Relaxed point defects in Mg5ZnN4 (Pmmn)

Each is one defect in a periodic cell, named by the atoms that it adds and removes. Nearby atoms may have rearranged, and its site needn't be the most stable one. Unless it was free, the lattice is the bulk crystal's, which may come from another functional.

One interstitial Ag atom (AgMg40N32Zn8, charge +1), relaxed in r2SCAN:
81
Lattice="0 0 10.2688 -6.7042 -7.0534 5.1344 6.7042 -7.0534 5.1344" pbc="T T T"
Mg 0.031 -0.355 1.466
N 0.027 -1.992 2.719
Mg -3.276 -3.903 3.823
Mg 0.103 -3.86 3.769
Mg 3.235 -3.861 3.77
Mg -1.558 -1.725 3.93
N -1.624 -3.503 5.098
N -5.026 -7.089 5.184
N 1.675 -7.051 5.228
N 1.669 -3.668 5.192
Zn -1.635 -5.286 6.073
Zn 4.98 -5.28 6.08
Mg 0.038 -3.051 6.302
Mg -0.113 -0.333 6.318
Mg 1.678 -5.355 6.396
Mg -0.061 -7.477 6.457
Mg 3.415 -7.478 6.459
Mg -3.382 -7.433 6.579
N -3.325 -5.121 7.367
N -0.116 -5.508 7.584
N 3.469 -5.519 7.587
N -3.39 -9.053 7.847
N -0.049 -8.915 7.938
N 3.391 -8.918 7.941
N -0.014 -1.796 7.934
Ag -4.934 -6.071 8.782
Mg -1.966 -5.656 8.819
Mg 5.33 -5.671 8.821
Mg 0.114 -3.878 8.865
Mg 3.246 -3.883 8.859
Mg -0.093 -10.95 8.957
Zn 1.671 -9.046 9.004
Zn -5.035 -8.659 9.008
Mg 0.218 -6.973 9.032
Mg 3.134 -6.978 9.033
Mg -1.805 -8.771 9.06
Mg -1.663 -1.81 9.118
N -1.703 -3.733 10.075
N 1.67 -10.621 10.217
N -1.742 -10.549 10.234
N -1.514 -7.069 10.246
N 4.873 -7.077 10.249
N 1.682 -3.624 10.194
N 1.677 -7.199 10.379
N -5.028 -7.296 10.541
Mg 1.674 -12.319 11.265
Mg -3.408 -10.077 11.426
Mg -3.228 -7.368 11.448
Mg 1.678 -5.358 11.365
Mg 0.006 -3.254 11.442
Mg -0.052 -10.207 11.509
Mg 3.39 -10.197 11.508
Mg -5.027 -5.39 11.473
Mg 0.032 -7.426 11.633
Mg 3.328 -7.419 11.634
Zn 4.979 -5.353 11.563
Zn -1.608 -5.343 11.56
N -0.023 -12.2 12.504
N 0.064 -5.364 12.604
N 3.3 -5.362 12.6
N -3.319 -5.329 12.597
N -3.335 -8.842 13.068
N 0.021 -8.838 13.122
N 3.332 -8.826 13.126
Mg 0.214 -10.75 14.044
Mg 3.158 -10.724 14.051
Mg -3.38 -6.778 14.117
Mg -1.679 -8.874 14.249
Zn -5.026 -8.814 14.236
Mg 0.004 -6.682 14.177
Mg 3.348 -6.682 14.177
Zn 1.673 -8.687 14.328
N -1.636 -10.798 15.205
N -1.697 -7.126 15.417
N 5.049 -7.12 15.417
N 1.682 -10.579 15.477
Mg -3.338 -10.326 16.577
Mg -0.038 -10.339 16.672
Mg 3.403 -10.343 16.677
N -0.021 -12.378 17.737
Mg 0.032 -13.823 19.258

One interstitial Ag atom (AgMg40N32Zn8, charge +3), loosely relaxed in r2SCAN:
81
Lattice="0 0 10.2688 -6.7042 -7.0534 5.1344 6.7042 -7.0534 5.1344" pbc="T T T"
N -0.055 -2.006 2.911
Mg -3.333 -3.972 3.927
Mg 0.014 -3.953 3.904
Mg 3.352 -3.908 3.876
Mg -1.673 -1.781 4.204
Zn 1.678 -1.765 4.199
N 1.615 -6.949 5.104
N 4.886 -7.109 5.177
N -1.676 -3.519 5.185
N 1.706 -3.505 5.173
Zn 5.101 -5.425 6.308
Mg 1.647 -5.191 6.275
Mg -0.008 -7.328 6.389
Mg 3.075 -7.285 6.423
Mg -3.081 -7.241 6.405
Zn -1.621 -5.179 6.358
Mg 0.015 -3.1 6.456
Mg -0.017 -0.27 6.49
Mg 5.248 -8.51 6.629
Ag -5.509 -8.094 6.637
N 3.361 -5.278 7.432
N -3.351 -5.24 7.463
N 0.032 -5.208 7.494
N -3.406 -8.715 7.921
N 0.031 -8.73 7.935
N 3.518 -8.708 7.871
N 0.009 -1.726 7.987
Mg 0.029 -10.949 8.993
Mg -3.407 -6.66 8.969
Mg 0.058 -6.662 8.961
Mg 3.416 -6.682 8.965
Mg 3.382 -3.866 8.982
Mg -3.371 -3.84 9.03
Mg 0.026 -3.781 8.999
Mg -1.65 -8.779 9.121
Zn 1.719 -8.812 9.094
N -1.653 -10.563 10.225
N 1.738 -7.064 10.241
N -1.674 -7.02 10.227
N 1.687 -10.573 10.264
N -5.054 -7.019 10.266
N 5.06 -7.027 10.265
N 1.72 -3.536 10.279
N -1.65 -3.339 10.405
Mg 1.628 -12.367 11.438
Zn -1.698 -5.309 11.423
Mg 1.773 -5.35 11.37
Mg -3.337 -7.427 11.507
Mg 0.008 -7.402 11.528
Mg 3.417 -7.427 11.548
Mg -3.232 -10.265 11.572
Mg -0.026 -10.22 11.58
Mg 3.303 -10.25 11.606
Mg 0.103 -3.469 11.606
N 0.057 -5.332 12.537
N -0.038 -12.168 12.618
N 3.383 -5.27 12.596
N -3.356 -5.249 12.569
N -3.271 -8.809 13.053
N 0.016 -8.779 13.089
N 3.322 -8.803 13.084
Mg -0.002 -13.69 14.042
Mg -3.227 -6.704 14.032
Zn -4.957 -8.781 14.113
Mg 0.034 -6.727 14.054
Mg 3.28 -6.695 14.097
Mg 0.033 -10.856 14.156
Mg 4.997 -8.777 14.175
Mg -1.64 -8.804 14.284
Zn 1.674 -8.794 14.266
N -4.82 -6.953 15.298
N -1.591 -6.994 15.346
N -1.655 -10.533 15.426
N 1.668 -10.558 15.453
Zn -1.65 -12.312 16.574
Mg 1.648 -12.344 16.554
Mg -3.296 -10.206 16.699
Mg -0.01 -10.152 16.708
Mg 3.263 -10.284 16.762
N 0.001 -12.393 17.785
Mg -0.003 -13.785 19.435

One interstitial Ag atom (AgMg40N32Zn8, charge +2, atomic moments summing to 0.8 μB), loosely relaxed in r2SCAN:
81
Lattice="0 0 10.2688 -6.7042 -7.0534 5.1344 6.7042 -7.0534 5.1344" pbc="T T T"
Mg 0.035 -0.366 1.447
N 0.062 -1.994 2.744
Mg -3.277 -3.908 3.81
Mg 0.114 -3.883 3.781
Mg 3.24 -3.882 3.782
Mg -1.555 -1.73 3.951
N -1.629 -3.521 5.096
N -5.03 -7.091 5.185
N 1.674 -7.05 5.221
N 1.675 -3.634 5.2
Zn -1.633 -5.298 6.066
Zn 4.973 -5.291 6.069
Mg 0.019 -3.07 6.32
Mg -0.105 -0.33 6.339
Mg 1.677 -5.353 6.384
Mg -0.057 -7.476 6.453
Mg 3.411 -7.478 6.451
Mg -3.393 -7.431 6.571
N -3.347 -5.143 7.377
N -0.118 -5.497 7.575
N 3.473 -5.508 7.578
N -3.41 -9.042 7.87
N -0.058 -8.915 7.937
N 3.409 -8.917 7.94
N -0.003 -1.792 7.929
Ag -5.013 -6.049 8.756
Mg -1.964 -5.639 8.827
Mg 5.32 -5.644 8.833
Mg -0.087 -10.957 8.944
Mg 0.11 -3.884 8.878
Mg 3.248 -3.89 8.875
Zn 1.676 -9.04 8.999
Mg 0.21 -6.968 9.03
Mg 3.146 -6.975 9.03
Mg -1.797 -8.775 9.084
Zn -5.026 -8.679 9.052
Mg -1.657 -1.813 9.11
Zn 1.678 -1.766 9.108
N -1.7 -3.722 10.09
N -1.73 -10.564 10.234
N 1.672 -10.62 10.203
N -1.535 -7.064 10.246
N 4.898 -7.075 10.247
N 1.681 -3.626 10.198
N 1.68 -7.202 10.367
N -5.014 -7.259 10.48
Mg 1.672 -12.316 11.239
Mg -3.38 -10.101 11.448
Mg 1.678 -5.363 11.364
Mg -0.038 -10.198 11.501
Mg 3.377 -10.193 11.499
Mg -3.224 -7.371 11.48
Mg -5.023 -5.356 11.468
Mg 0.016 -3.267 11.453
Mg 0.03 -7.423 11.624
Mg 3.338 -7.42 11.624
Zn -1.612 -5.34 11.56
Zn 4.981 -5.348 11.563
N -0.008 -12.208 12.514
N 0.059 -5.363 12.601
N 3.304 -5.361 12.597
N -3.323 -5.346 12.588
N -3.343 -8.839 13.068
N 0.019 -8.829 13.119
N 3.336 -8.826 13.12
Mg 0.195 -10.725 14.046
Mg 3.164 -10.716 14.049
Mg -3.383 -6.782 14.121
Mg -1.686 -8.874 14.247
Mg -0.003 -6.694 14.168
Mg 3.347 -6.695 14.166
Zn 1.676 -8.682 14.318
N -1.641 -10.783 15.224
N -1.704 -7.131 15.425
N 5.051 -7.126 15.421
N 1.681 -10.579 15.467
Mg -3.351 -10.331 16.589
Mg -0.036 -10.33 16.669
Mg 3.403 -10.331 16.67
N -0.014 -12.398 17.725
Mg 0.032 -13.831 19.258
